Relaxed structures from a DFT study of these cases:
- an O vacancy with added N near the interface of amorphous SiO2 on amorphous InGaZnO4 (model 2)
- an O vacancy near the interface of amorphous SiO2 on amorphous InGaZnO4 (model 2)

They can include metastable forms and reference structures, such as a clean host or a free molecule. Learned potentials proposed many of the starting structures, and made any amorphous part.

A periodic cell (Ga20In20NO149Si35Zn20, charge +1), relaxed in r2SCAN:
245
Lattice="11 0 0 0 11 0 0 0 26.7144" pbc="T T T"
In 8.374 5.756 0.072
In 10.986 9.04 0.083
Zn 9.01 1.172 0.236
O 6.972 1.443 0.155
O 3.514 9.052 0.165
O 7.234 3.939 0.541
Zn 10.719 3.523 0.616
O 6.706 6.897 0.749
O 6.79 9.474 0.911
Zn 5.877 0.154 0.953
O 9.727 10.565 1.031
Ga 2.543 10.517 1.125
Zn 2.648 7.561 1.242
O 9.73 7.844 1.329
Zn 2.348 2.549 1.715
O 3.944 6.238 1.688
O 4.228 0.05 1.807
O 9.534 2.413 1.798
O 1.432 9.181 1.83
O 1.016 4.07 2.017
O 9.072 5.334 2.087
O 1.625 0.849 2.194
In 8.46 9.231 2.29
Zn 10.694 6.563 2.356
Zn 10.558 0.739 2.462
In 7.884 3.436 2.587
In 5.71 6.651 2.588
O 1.479 6.837 2.938
O 3.51 3.314 2.98
In 2.823 5.24 3.182
O 6.602 2.008 3.394
O 7.456 7.637 3.462
Ga 4.57 10.256 3.469
O 6.745 5.064 3.639
Ga 1.614 8.59 3.65
O 8.952 10.837 3.557
O 3.523 8.76 3.719
In 0.051 3.61 3.793
Ga 8.484 5.983 3.832
O 6.377 10.184 3.762
Zn 4.806 2.392 4.018
O 0.137 1.63 4.25
Zn 1.917 0.851 4.303
O 9.136 4.06 4.403
O 4.427 6.248 4.413
O 10.06 6.73 4.426
O 3.867 0.615 4.509
Ga 7.337 0.673 4.462
O 0.886 10.016 4.633
O 1.53 4.647 5.07
Zn 6.888 8.663 5.128
Zn 10.075 0.05 5.168
Ga 5.724 5.137 5.324
Ga 3.712 7.708 5.451
O 1.783 7.781 5.543
O 4.565 3.634 5.604
O 8.65 1.317 5.677
O 5.035 9.003 5.963
Ga 2.755 3.626 6.119
In 0.234 6.33 6.126
O 6.637 6.726 6.123
O 8.339 9.556 6.078
O 6.2 0.955 6.228
O 2.316 1.813 6.233
In 9.031 3.258 6.415
O 7.038 4.219 6.398
In 4.329 0.041 6.516
Ga 1.087 9.47 6.474
O 10.977 10.976 6.928
O 3.965 6.669 7.026
O 9.54 5.311 7.12
Zn 7.866 0.39 7.324
Zn 6.133 2.695 7.254
Ga 7.726 5.793 7.321
O 2.688 9.889 7.259
Ga 0.877 1.497 7.405
O 10.869 3.025 7.43
O 10.864 8.319 7.445
Zn 5.556 7.731 7.499
Ga 9.042 8.828 7.582
O 2.795 4.106 7.884
O 8.011 2.28 8.129
O 1.058 6.09 8.178
Ga 2.959 5.95 8.359
O 8.185 7.398 8.356
O 4.421 0.625 8.573
Zn 0.008 4.5 8.701
O 8.363 10.121 8.779
Zn 3.345 2.505 8.854
O 5.384 3.066 8.989
O 5.408 8.751 9.041
O 1.674 1.442 9.067
O 7.177 5.236 9.061
Ga 0.652 7.813 9.23
In 3.525 9.713 9.174
O 2.564 7.745 9.541
Ga 8.587 2.694 9.816
O 4.15 5.747 9.807
Ga 8.7 6.165 9.817
Ga 5.642 4.648 9.92
O 0.492 9.576 10.025
Zn 9.814 10.566 10.033
O 9.958 1.503 10.128
O 9.476 4.377 10.153
O 10.315 7.062 10.229
In 7.011 8.929 10.312
In 5.263 1.329 10.435
Ga 0.686 1.992 10.499
O 3.684 2.648 10.827
O 1.034 3.817 10.803
O 7.337 2.14 11.092
Ga 3.691 7.081 11.128
O 3.486 10.605 11.051
O 7.872 7.111 11.181
O 6.082 10.613 11.31
O 8.714 9.73 11.522
Ga 2.728 3.925 11.644
O 5.899 4.734 11.746
In 1.559 10.118 11.732
Zn 10.571 4.668 11.915
O 5.301 7.863 11.852
O 0.901 1.106 12.078
O 2.975 5.689 12.234
In 9.652 7.942 12.251
O 2.705 8.273 12.27
In 7.608 0.381 12.459
Zn 6.921 3.384 12.668
O 10.786 6.301 12.838
In 6.685 6.405 12.778
In 4.39 9.643 12.757
Zn 1.466 7.054 13.179
O 0.302 9.062 13.291
O 2.592 3.41 13.409
O 6.168 1.836 13.476
O 8.082 4.735 13.512
O 10.341 3.468 13.599
O 8.991 0.735 13.836
O 8.169 7.572 13.835
O 2.436 10.501 13.781
In 0.947 2.097 13.878
O 5.621 10.472 14.177
In 3.458 5.071 14.262
O 5.278 6.21 14.407
Si 1.135 9.861 14.473
Si 9.171 4.099 14.568
Si 5.61 0.988 14.754
O 0.166 0.075 14.988
O 2.177 6.51 15.083
Si 9.523 10.995 15.139
O 4.148 1.518 15.228
O 8.956 9.509 15.323
O 8.287 3.031 15.413
Si 8.181 8.105 15.363
O 4.04 8.241 15.602
O 1.635 2.473 15.72
O 9.844 5.014 15.747
Si 5.303 7.227 15.707
O 1.444 8.925 15.744
O 6.617 8.12 15.816
O 6.596 1.154 16.043
Si 2.533 7.781 16.048
Si 3.159 2.401 16.131
O 3.874 3.973 16.145
O 9.189 0.801 16.489
Si 7.981 1.869 16.489
O 8.916 7.255 16.508
O 5.072 6.215 16.953
Si 9.392 5.831 17.079
Si 4.631 4.737 17.424
O 2.558 7.56 17.636
O 3.16 1.943 17.667
O 5.889 3.881 17.877
O 8.189 5.089 17.872
O 7.971 2.442 17.997
O 10.543 6.106 18.187
O 0.747 0.757 18.397
Si 7.382 3.847 18.512
O 3.599 4.832 18.638
Si 2.007 1.757 18.778
Si 2.575 7.965 19.204
O 1.368 3.166 19.251
O 9.871 9.745 19.255
O 3.065 9.482 19.458
Si 10.86 0.025 19.557
Si 10.826 6.494 19.748
O 2.878 1.094 19.977
N 1.143 7.533 19.975
O 7.365 3.892 20.123
Si 3.766 5.412 20.147
O 3.574 7.013 20.051
O 9.937 1.108 20.356
O 9.62 7.39 20.4
Si 2.575 10.611 20.533
O 0.11 5.099 20.55
Si 9.272 8.968 20.6
O 0.977 10.47 20.606
Si 1.25 3.937 20.668
O 5.241 5.245 20.704
O 2.651 4.674 21.038
O 7.683 9.041 20.97
Si 6.484 4.465 21.361
Si 9.398 0.563 21.796
O 0.988 2.808 21.791
O 9.822 9.949 21.831
O 7.775 0.526 21.895
O 3.185 10.5 21.995
O 7.329 5.5 22.239
Si 7.231 10.008 22.227
O 5.858 3.27 22.251
O 5.639 9.88 22.327
O 10.039 1.481 22.956
Si 4.396 10.621 23.033
Si 0.456 2.237 23.196
O 4.875 1.117 23.39
O 9.598 4.974 23.401
O 8.83 7.401 23.381
Si 8.248 5.882 23.513
Si 5.3 2.648 23.614
O 7.831 9.722 23.717
O 1.382 1.204 24.054
O 3.943 3.376 24.19
O 0.46 3.472 24.224
O 0.919 6.005 24.29
Si 8.864 8.666 24.393
O 3.889 9.93 24.396
Si 10.761 4.886 24.494
O 6.452 2.832 24.755
O 3.193 7.362 24.819
O 7.528 5.635 24.91
O 10.29 9.199 24.867
Si 2.034 6.382 25.401
Si 3.988 8.665 25.385
O 5.569 8.317 25.467
Si 1.199 1.268 25.676
Si 3.453 3.534 25.721
O 8.156 8.169 25.799
O 2.737 4.967 25.925
O 10.214 4.902 26.046
O 10.779 1.834 26.213
O 2.372 2.369 26.27
O 1.52 10.813 26.299
Si 6.356 2.905 26.374
O 1.28 7.154 26.609
Si 6.732 8.241 26.552
O 4.751 3.183 26.676

A periodic cell (Ga20In20NO149Si35Zn20, charge +2, net moment 1 μB), relaxed in r2SCAN:
245
Lattice="11 0 0 0 11 0 0 0 26.7144" pbc="T T T"
In 8.356 5.746 0.055
In -0.001 9.054 0.094
Zn 9.011 1.183 0.233
O 6.977 1.446 0.162
O 3.529 9.06 0.175
O 7.236 3.939 0.544
Zn 10.722 3.539 0.606
O 6.703 6.898 0.751
Zn 5.878 0.151 0.945
O 6.807 9.481 0.913
Ga 2.557 10.525 1.128
O 9.743 10.592 1.058
Zn 2.654 7.571 1.246
O 9.746 7.887 1.363
Zn 2.352 2.561 1.703
O 3.943 6.24 1.687
O 4.235 0.063 1.814
O 9.54 2.428 1.796
O 1.444 9.194 1.836
O 1.021 4.078 2.01
O 9.075 5.352 2.077
O 1.638 0.86 2.204
In 8.458 9.248 2.31
Zn 10.695 6.571 2.353
Zn 10.57 0.764 2.459
In 7.884 3.442 2.588
In 5.71 6.654 2.587
O 1.479 6.846 2.934
O 3.492 3.308 3.002
In 2.821 5.246 3.178
O 6.609 2.019 3.414
O 7.457 7.644 3.466
Ga 4.576 10.257 3.47
O 6.749 5.07 3.635
O 8.945 10.864 3.575
Ga 1.612 8.597 3.652
O 3.522 8.766 3.724
In 0.053 3.625 3.784
Ga 8.485 5.992 3.826
O 6.385 10.184 3.763
Zn 4.806 2.39 4.018
O 0.127 1.634 4.226
Zn 1.925 0.866 4.312
O 9.137 4.058 4.397
O 4.426 6.245 4.41
O 10.063 6.728 4.425
O 3.879 0.613 4.521
Ga 7.331 0.676 4.476
O 0.871 10.024 4.635
O 1.528 4.654 5.067
Zn 6.894 8.658 5.135
Zn 10.087 0.045 5.16
Ga 5.726 5.138 5.319
Ga 3.712 7.706 5.447
O 1.782 7.789 5.539
O 4.573 3.627 5.613
O 8.673 1.307 5.701
O 5.041 8.997 5.962
Ga 2.755 3.631 6.108
In 0.233 6.332 6.127
O 6.633 6.723 6.122
O 8.343 9.557 6.083
O 6.223 0.948 6.222
O 2.29 1.825 6.207
In 9.035 3.275 6.415
O 7.044 4.216 6.389
In 4.352 0.018 6.516
Ga 1.089 9.468 6.476
O 10.973 10.979 6.921
O 3.962 6.666 7.02
O 9.538 5.317 7.118
Zn 6.123 2.697 7.229
Zn 7.883 0.379 7.336
Ga 7.725 5.795 7.318
O 2.689 9.895 7.256
Ga 0.871 1.502 7.4
O 10.855 3.022 7.445
O 10.867 8.318 7.446
Zn 5.553 7.724 7.503
Ga 9.043 8.821 7.586
O 2.799 4.096 7.879
O 7.982 2.278 8.126
O 1.062 6.083 8.172
Ga 2.96 5.944 8.353
O 8.178 7.395 8.357
O 4.426 0.627 8.564
Zn 0.026 4.493 8.72
Zn 3.358 2.492 8.837
O 8.367 10.115 8.783
O 5.385 3.06 8.975
O 5.408 8.758 9.034
O 1.685 1.443 9.053
O 7.178 5.223 9.053
Ga 0.656 7.808 9.229
In 3.519 9.708 9.173
O 2.568 7.739 9.536
Ga 8.584 2.684 9.817
O 4.149 5.737 9.8
Ga 8.704 6.153 9.81
Ga 5.644 4.645 9.916
O 0.5 9.571 10.021
Zn 9.816 10.553 10.044
O 9.96 1.494 10.1
O 9.473 4.364 10.152
O 10.319 7.05 10.22
In 7.011 8.912 10.313
In 5.262 1.299 10.443
Ga 0.684 1.984 10.484
O 3.704 2.659 10.801
O 1.034 3.813 10.778
O 3.494 10.61 11.047
O 7.329 2.118 11.083
Ga 3.696 7.074 11.121
O 7.877 7.098 11.172
O 6.085 10.59 11.319
O 8.716 9.717 11.522
Ga 2.725 3.926 11.623
O 5.894 4.718 11.738
In 1.565 10.111 11.731
O 5.307 7.849 11.844
Zn 10.565 4.654 11.912
O 0.903 1.1 12.062
O 2.974 5.682 12.226
In 9.659 7.929 12.244
O 2.713 8.269 12.263
In 7.606 0.362 12.47
Zn 6.913 3.365 12.661
O 10.792 6.288 12.829
In 6.694 6.386 12.764
In 4.396 9.629 12.756
Zn 1.472 7.039 13.161
O 0.309 9.049 13.289
O 2.604 3.387 13.381
O 6.154 1.822 13.47
O 8.089 4.715 13.485
O 10.348 3.453 13.589
O 9.007 0.736 13.823
O 8.177 7.557 13.82
O 2.435 10.498 13.776
In 0.954 2.08 13.866
In 3.467 5.043 14.248
O 5.616 10.462 14.18
O 5.293 6.173 14.392
Si 9.168 4.077 14.547
Si 1.138 9.851 14.47
Si 5.601 0.979 14.756
O 0.171 0.062 14.991
O 2.188 6.49 15.072
Si 9.527 10.993 15.13
O 4.144 1.512 15.242
Si 8.186 8.103 15.343
O 8.953 9.508 15.302
O 8.277 3.015 15.392
O 4.064 8.224 15.546
O 1.631 2.474 15.708
O 9.825 4.999 15.732
Si 5.321 7.201 15.68
O 1.464 8.912 15.74
O 6.624 8.104 15.796
O 6.594 1.142 16.039
Si 2.563 7.772 16.005
Si 3.149 2.396 16.139
O 3.856 3.971 16.152
O 9.189 0.797 16.481
Si 7.977 1.861 16.478
O 8.926 7.259 16.49
O 5.086 6.203 16.936
Si 9.339 5.813 17.047
Si 4.615 4.738 17.426
O 2.655 7.564 17.605
O 3.133 1.945 17.678
O 8.119 5.092 17.825
O 5.845 3.853 17.902
O 7.963 2.446 17.982
O 10.463 6.063 18.198
O 0.73 0.754 18.414
Si 7.353 3.838 18.501
O 3.583 4.887 18.637
Si 1.979 1.768 18.789
Si 2.704 7.991 19.156
O 1.354 3.185 19.262
O 9.838 9.741 19.289
O 3.136 9.503 19.464
N 1.094 7.553 19.584
Si 10.861 10.998 19.572
Si 10.757 6.465 19.733
O 2.84 1.111 20
O 7.375 3.896 20.112
O 3.601 7.047 20.087
Si 3.778 5.439 20.155
O 9.982 1.096 20.396
O 9.683 7.401 20.507
Si 2.587 10.616 20.536
O 0.126 5.133 20.573
O 0.998 10.376 20.57
Si 1.258 3.956 20.681
O 5.252 5.243 20.697
Si 9.276 8.976 20.652
O 2.654 4.706 21.041
O 7.691 9.031 21.018
Si 6.498 4.47 21.356
Si 9.416 0.568 21.83
O 0.993 2.835 21.808
O 7.793 0.525 21.916
O 9.844 9.953 21.872
O 3.184 10.501 22.002
O 7.352 5.511 22.218
O 5.875 3.282 22.256
O 5.641 9.894 22.346
Si 7.233 10.015 22.26
O 10.047 1.501 22.983
Si 4.395 10.635 23.045
Si 0.465 2.259 23.213
O 4.865 1.135 23.387
O 9.611 4.986 23.399
O 8.839 7.41 23.392
Si 8.255 5.889 23.504
Si 5.304 2.662 23.615
O 7.83 9.729 23.75
O 1.394 1.22 24.061
O 3.95 3.395 24.194
O 0.473 3.491 24.245
O 0.927 6.026 24.293
Si 8.871 8.67 24.412
O 3.888 9.947 24.408
Si 10.769 4.906 24.497
O 6.454 2.83 24.76
O 3.202 7.375 24.827
O 7.519 5.629 24.892
O 10.293 9.213 24.885
Si 2.041 6.396 25.407
Si 3.999 8.678 25.392
O 5.582 8.337 25.47
Si 1.207 1.278 25.682
Si 3.458 3.549 25.724
O 8.171 8.15 25.816
O 2.739 4.979 25.931
O 10.213 4.923 26.047
O 10.784 1.841 26.219
O 2.377 2.381 26.278
O 1.529 10.824 26.308
Si 6.355 2.905 26.376
O 1.285 7.169 26.615
Si 6.741 8.245 26.558
O 4.753 3.19 26.682

A periodic cell (Ga20In20NO149Si35Zn20, charge +1), relaxed in HSE06:
245
Lattice="11 0 0 0 11 0 0 0 26.7144" pbc="T T T"
O 6.92 1.401 0.067
In 8.34 5.677 0.057
In 10.985 9.049 0.082
O 3.504 9.07 0.095
Zn 8.979 1.145 0.205
O 7.206 3.893 0.511
Zn 10.68 3.512 0.633
O 6.744 6.878 0.74
Zn 5.858 0.111 0.918
O 6.787 9.441 0.909
O 9.727 10.558 0.981
Ga 2.536 10.532 1.123
Zn 2.665 7.571 1.211
O 9.767 7.857 1.336
O 9.462 2.387 1.737
O 3.986 6.29 1.712
O 4.224 0.02 1.798
Zn 2.309 2.59 1.763
O 1.462 9.172 1.812
O 0.954 4.078 2.03
O 9.051 5.325 2.053
O 1.62 0.866 2.157
Zn 10.721 6.553 2.339
In 8.498 9.243 2.266
Zn 10.534 0.764 2.438
In 7.888 3.439 2.597
In 5.749 6.681 2.598
O 1.508 6.844 2.939
O 3.508 3.377 2.974
In 2.881 5.301 3.22
O 6.593 2.034 3.383
O 7.477 7.657 3.457
Ga 4.559 10.29 3.487
O 8.927 10.828 3.536
O 6.761 5.091 3.648
Ga 1.639 8.601 3.643
O 3.532 8.789 3.743
Ga 8.501 5.993 3.806
O 6.354 10.211 3.782
In 0.093 3.654 3.859
Zn 4.799 2.432 4.027
O 0.151 1.67 4.226
Zn 1.902 0.838 4.268
Ga 7.358 0.686 4.418
O 9.149 4.07 4.378
O 4.457 6.3 4.43
O 10.087 6.702 4.4
O 3.852 0.655 4.506
O 0.916 10.026 4.617
Zn 10.083 0.127 5.148
O 1.553 4.683 5.097
Zn 6.885 8.704 5.128
Ga 5.745 5.177 5.34
O 1.788 7.807 5.549
Ga 3.721 7.753 5.472
O 8.613 1.362 5.642
O 4.566 3.698 5.59
O 5.032 9.044 5.992
Ga 2.778 3.66 6.149
In 0.254 6.381 6.113
O 8.308 9.589 6.117
O 6.644 6.751 6.155
O 6.16 0.996 6.263
O 2.352 1.854 6.283
In 9.007 3.264 6.389
O 7.046 4.252 6.424
In 4.304 0.103 6.524
Ga 1.096 9.519 6.466
O 0 0.012 6.92
O 9.55 5.343 7.093
O 3.955 6.722 7.051
Zn 7.85 0.405 7.282
Zn 6.158 2.716 7.292
Ga 7.737 5.818 7.341
O 2.696 9.917 7.272
Ga 0.884 1.534 7.408
O 10.857 3.05 7.379
Zn 5.554 7.774 7.512
O 10.874 8.361 7.451
Ga 9.054 8.859 7.586
O 2.819 4.154 7.907
O 8.051 2.298 8.134
O 1.056 6.132 8.181
Ga 2.96 5.986 8.378
O 8.219 7.421 8.367
O 4.408 0.647 8.604
Zn 10.919 4.568 8.589
O 8.377 10.143 8.794
Zn 3.326 2.544 8.891
O 5.412 3.098 9.032
O 1.636 1.508 9.091
O 7.184 5.291 9.091
O 5.421 8.755 9.092
Ga 0.654 7.847 9.234
In 3.549 9.732 9.172
O 2.565 7.773 9.564
Ga 8.602 2.735 9.808
O 4.16 5.786 9.829
Ga 8.7 6.224 9.84
Ga 5.649 4.685 9.941
O 0.507 9.604 10.047
Zn 9.845 10.604 10.014
O 9.493 4.425 10.137
O 9.946 1.539 10.202
O 10.317 7.116 10.256
In 7.055 9.009 10.29
In 5.282 1.373 10.415
Ga 0.676 2.027 10.538
O 3.706 2.666 10.873
O 1.042 3.814 10.93
O 7.363 2.2 11.107
Ga 3.694 7.111 11.141
O 3.492 10.595 11.059
O 7.872 7.18 11.208
O 6.11 10.672 11.312
O 8.734 9.778 11.53
Ga 2.744 3.92 11.695
In 1.574 10.142 11.741
O 5.923 4.791 11.777
Zn 10.574 4.711 11.92
O 5.282 7.877 11.919
O 0.907 1.121 12.112
O 2.984 5.705 12.251
In 9.645 7.988 12.264
O 2.7 8.297 12.291
In 7.673 0.455 12.406
Zn 6.921 3.422 12.687
In 4.414 9.681 12.733
In 6.692 6.46 12.796
O 10.755 6.339 12.862
Zn 1.45 7.072 13.134
O 0.286 9.099 13.301
O 6.234 1.833 13.491
O 2.622 3.451 13.479
O 10.328 3.468 13.633
O 8.073 4.749 13.6
O 2.413 10.536 13.796
O 8.913 0.692 13.929
In 0.958 2.14 13.881
O 8.17 7.599 13.894
In 3.491 5.131 14.247
O 5.57 10.48 14.213
O 5.303 6.241 14.473
Si 1.109 9.905 14.47
Si 9.178 4.096 14.613
Si 5.636 0.998 14.749
O 0.137 0.091 15.027
O 2.205 6.551 15.074
O 4.186 1.593 15.18
Si 9.503 10.983 15.21
Si 8.213 8.089 15.432
O 8.996 9.482 15.445
O 8.315 3.044 15.5
O 4.064 8.296 15.647
O 1.642 2.448 15.738
O 1.449 8.967 15.744
O 9.902 4.99 15.791
Si 5.314 7.265 15.754
O 6.655 8.099 15.925
Si 2.545 7.834 15.989
O 6.585 1.166 16.071
Si 3.178 2.425 16.088
O 3.849 4.016 16.156
Si 7.966 1.866 16.537
O 9.165 0.791 16.565
O 8.961 7.218 16.564
O 4.979 6.288 17.013
Si 9.482 5.808 17.118
Si 4.627 4.769 17.404
O 3.221 1.913 17.616
O 2.506 7.595 17.605
O 5.943 3.986 17.783
O 8.328 5.072 17.983
O 7.919 2.443 18.055
O 10.686 6.086 18.204
O 0.827 0.617 18.307
Si 7.383 3.883 18.517
Si 2.052 1.652 18.68
O 3.622 4.795 18.659
Si 2.565 8.046 19.106
O 1.363 3.022 19.194
O 9.932 9.642 19.208
O 3.303 9.386 19.5
Si 10.945 10.901 19.479
Si 10.973 6.319 19.782
O 2.927 1.009 19.891
O 7.2 3.995 20.112
N 1.42 7.31 20.127
Si 3.652 5.237 20.196
O 2.958 6.789 20.159
O 10.089 1.009 20.302
O 9.919 7.35 20.445
O 1.104 10.247 20.435
O 0.152 4.909 20.54
Si 2.678 10.555 20.504
Si 1.231 3.695 20.65
Si 9.395 8.884 20.587
O 5.109 5.443 20.774
O 7.806 8.895 20.945
O 2.658 4.368 21.065
Si 6.378 4.585 21.374
O 7.843 0.418 21.697
Si 9.462 0.486 21.716
O 0.969 2.572 21.745
O 9.938 9.894 21.777
O 3.248 10.49 21.971
Si 7.303 9.929 22.137
O 5.743 3.377 22.224
O 7.275 5.579 22.23
O 5.705 9.833 22.216
O 9.993 1.408 22.918
Si 4.498 10.594 22.98
Si 0.409 2.15 23.196
O 4.981 1.098 23.275
O 9.562 4.992 23.364
O 8.83 7.414 23.363
Si 8.228 5.912 23.505
Si 5.276 2.649 23.579
O 7.896 9.741 23.636
O 1.339 1.16 24.068
O 0.41 3.46 24.104
O 3.885 3.28 24.157
O 0.91 5.971 24.263
O 4.003 9.904 24.333
Si 8.886 8.676 24.381
Si 10.732 4.868 24.454
O 6.425 2.857 24.705
O 3.175 7.372 24.75
O 10.316 9.173 24.849
O 7.511 5.658 24.892
Si 4.003 8.645 25.348
Si 2.035 6.377 25.359
O 5.567 8.25 25.47
Si 1.174 1.266 25.691
Si 3.428 3.51 25.691
O 8.148 8.211 25.765
O 2.769 4.971 25.855
O 10.183 4.861 25.995
O 10.752 1.849 26.171
O 2.33 2.386 26.248
Si 6.329 2.875 26.334
O 1.513 10.818 26.297
Si 6.743 8.218 26.547
O 4.729 3.158 26.626
O 1.301 7.14 26.573

A periodic cell (Ga20In20NO149Si35Zn20, net moment 1 μB), relaxed in HSE06:
245
Lattice="11 0 0 0 11 0 0 0 26.7144" pbc="T T T"
O 6.949 1.405 0.133
In 8.346 5.689 0.055
In 10.993 9.039 0.072
O 3.525 9.06 0.125
Zn 9.009 1.145 0.208
O 7.221 3.899 0.539
Zn 10.706 3.507 0.624
O 6.727 6.872 0.737
Zn 5.873 0.099 0.938
O 6.816 9.439 0.908
O 9.746 10.552 0.984
Ga 2.542 10.531 1.108
Zn 2.676 7.573 1.227
O 9.777 7.858 1.344
O 9.493 2.392 1.749
Zn 2.334 2.58 1.735
O 3.982 6.271 1.714
O 4.229 0.023 1.801
O 1.462 9.179 1.811
O 0.979 4.076 2.032
O 9.056 5.33 2.061
O 1.634 0.863 2.155
Zn 10.723 6.543 2.335
In 8.511 9.238 2.268
Zn 10.556 0.753 2.43
In 7.901 3.43 2.598
In 5.746 6.663 2.595
O 1.505 6.84 2.942
O 3.511 3.357 2.978
In 2.867 5.279 3.208
O 6.603 2.03 3.396
O 7.473 7.649 3.453
Ga 4.556 10.278 3.484
O 8.927 10.822 3.536
O 6.763 5.081 3.646
Ga 1.636 8.597 3.638
O 3.53 8.775 3.734
In 0.09 3.634 3.842
Ga 8.5 5.989 3.805
O 6.353 10.204 3.776
Zn 4.803 2.416 4.027
O 0.154 1.655 4.225
Zn 1.909 0.833 4.267
Ga 7.359 0.674 4.424
O 9.155 4.06 4.379
O 4.449 6.28 4.425
O 10.08 6.704 4.408
O 3.856 0.639 4.512
O 0.918 10.018 4.616
Zn 10.086 0.116 5.143
O 1.548 4.667 5.089
Zn 6.882 8.692 5.119
Ga 5.74 5.159 5.331
Ga 3.715 7.733 5.464
O 1.785 7.795 5.546
O 8.617 1.348 5.648
O 4.564 3.68 5.592
O 5.028 9.025 5.978
Ga 2.772 3.647 6.143
In 0.248 6.365 6.112
O 6.637 6.732 6.141
O 8.305 9.574 6.11
O 6.163 0.975 6.26
O 2.345 1.841 6.276
In 9.011 3.25 6.39
O 7.047 4.231 6.408
In 4.309 0.078 6.527
Ga 1.094 9.503 6.465
O -0.001 10.996 6.916
O 3.948 6.705 7.043
O 9.546 5.321 7.088
Zn 7.852 0.392 7.288
Zn 6.156 2.701 7.281
Ga 7.735 5.8 7.324
O 2.694 9.9 7.271
Ga 0.881 1.517 7.407
O 10.858 3.034 7.381
O 10.869 8.347 7.444
Zn 5.551 7.753 7.5
Ga 9.046 8.845 7.582
O 2.81 4.142 7.9
O 8.046 2.284 8.134
O 1.045 6.113 8.171
O 8.213 7.399 8.345
Ga 2.949 5.976 8.373
O 4.402 0.63 8.6
Zn 10.92 4.546 8.602
O 8.367 10.124 8.789
Zn 3.318 2.532 8.884
O 5.398 3.084 9.012
O 1.635 1.487 9.086
O 7.17 5.273 9.067
O 5.417 8.751 9.064
Ga 0.64 7.832 9.23
In 3.542 9.713 9.177
O 2.548 7.754 9.553
Ga 8.595 2.709 9.814
O 4.147 5.772 9.821
Ga 8.686 6.2 9.824
Ga 5.637 4.671 9.921
O 0.48 9.583 10.049
Zn 9.815 10.586 10.033
O 9.48 4.403 10.131
O 9.948 1.521 10.189
O 10.3 7.092 10.237
In 7.024 8.984 10.299
In 5.279 1.366 10.408
Ga 0.677 2.003 10.539
O 3.7 2.652 10.861
O 1.039 3.797 10.909
O 7.348 2.169 11.104
Ga 3.67 7.081 11.149
O 3.465 10.564 11.059
O 7.851 7.154 11.182
O 6.084 10.656 11.292
O 8.703 9.751 11.531
Ga 2.739 3.903 11.696
O 5.92 4.766 11.746
In 1.549 10.111 11.744
Zn 10.572 4.685 11.92
O 5.266 7.871 11.888
O 0.909 1.101 12.112
In 9.632 7.962 12.25
O 2.983 5.677 12.26
O 2.676 8.261 12.286
In 7.612 0.416 12.436
Zn 6.909 3.402 12.679
O 10.751 6.324 12.839
In 6.665 6.436 12.774
In 4.367 9.646 12.752
Zn 1.436 7.056 13.196
O 0.285 9.067 13.3
O 6.185 1.835 13.489
O 2.612 3.421 13.468
O 10.331 3.458 13.617
O 8.068 4.729 13.562
O 8.143 7.584 13.838
O 2.422 10.487 13.793
O 8.94 0.678 13.875
In 0.953 2.118 13.889
O 5.575 10.477 14.171
In 3.457 5.098 14.283
O 5.274 6.222 14.424
Si 1.119 9.861 14.479
Si 9.166 4.082 14.589
Si 5.607 0.984 14.75
O 0.148 0.066 14.999
O 2.169 6.518 15.096
O 4.16 1.541 15.23
Si 9.511 10.958 15.163
O 8.306 3.004 15.445
Si 8.163 8.087 15.373
O 8.985 9.46 15.37
O 4.029 8.241 15.623
O 1.639 2.447 15.735
Si 5.295 7.236 15.72
O 1.433 8.924 15.749
O 9.857 4.988 15.765
O 6.601 8.138 15.823
O 6.591 1.128 16.042
Si 3.164 2.411 16.131
Si 2.522 7.787 16.059
O 3.867 3.987 16.157
O 9.172 0.759 16.513
Si 7.973 1.833 16.497
O 8.852 7.195 16.508
O 5.074 6.22 16.962
Si 9.399 5.805 17.089
Si 4.644 4.739 17.427
O 2.544 7.56 17.641
O 3.18 1.953 17.667
O 5.916 3.891 17.843
O 8.245 5.034 17.916
O 7.945 2.395 18.009
O 10.556 6.141 18.169
O 0.775 0.77 18.4
Si 7.388 3.812 18.515
O 3.638 4.821 18.657
Si 2.034 1.767 18.78
Si 2.615 7.95 19.21
O 9.911 9.749 19.238
O 1.401 3.174 19.257
O 3.065 9.482 19.444
Si 10.887 0.033 19.552
Si 10.825 6.5 19.738
O 2.911 1.093 19.966
O 3.67 7.035 20.004
N 1.162 7.526 19.973
O 7.34 3.851 20.121
Si 3.789 5.442 20.151
O 9.949 1.11 20.334
O 9.621 7.4 20.376
O 0.085 5.093 20.518
Si 2.595 10.612 20.517
Si 9.293 8.975 20.571
O 0.999 10.495 20.609
Si 1.251 3.969 20.657
O 5.236 5.218 20.752
O 7.705 9.064 20.933
O 2.626 4.753 21.02
Si 6.484 4.431 21.369
Si 9.419 0.567 21.774
O 1.009 2.843 21.787
O 9.838 9.955 21.802
O 7.801 0.532 21.884
O 3.222 10.492 21.97
O 7.348 5.458 22.23
Si 7.267 10.01 22.206
O 5.877 3.229 22.254
O 5.677 9.883 22.303
O 10.063 1.489 22.924
Si 4.427 10.602 23.012
Si 0.472 2.251 23.18
O 4.89 1.093 23.398
O 9.613 4.982 23.401
O 8.808 7.389 23.357
Si 8.252 5.867 23.502
Si 5.311 2.623 23.617
O 7.869 9.719 23.692
O 1.392 1.217 24.036
O 3.956 3.357 24.177
O 0.458 3.474 24.216
O 0.934 5.993 24.292
Si 8.878 8.644 24.378
O 3.921 9.89 24.354
Si 10.768 4.886 24.498
O 6.457 2.813 24.755
O 3.215 7.346 24.795
O 10.312 9.14 24.849
O 7.529 5.617 24.892
Si 2.057 6.375 25.39
Si 4.008 8.646 25.366
O 5.585 8.295 25.469
Si 1.208 1.278 25.66
Si 3.462 3.524 25.704
O 8.166 8.157 25.779
O 2.771 4.966 25.903
O 10.209 4.896 26.04
O 10.788 1.835 26.189
O 2.372 2.381 26.248
O 1.54 10.824 26.269
Si 6.348 2.868 26.373
Si 6.755 8.216 26.547
O 1.314 7.147 26.595
O 4.75 3.162 26.66
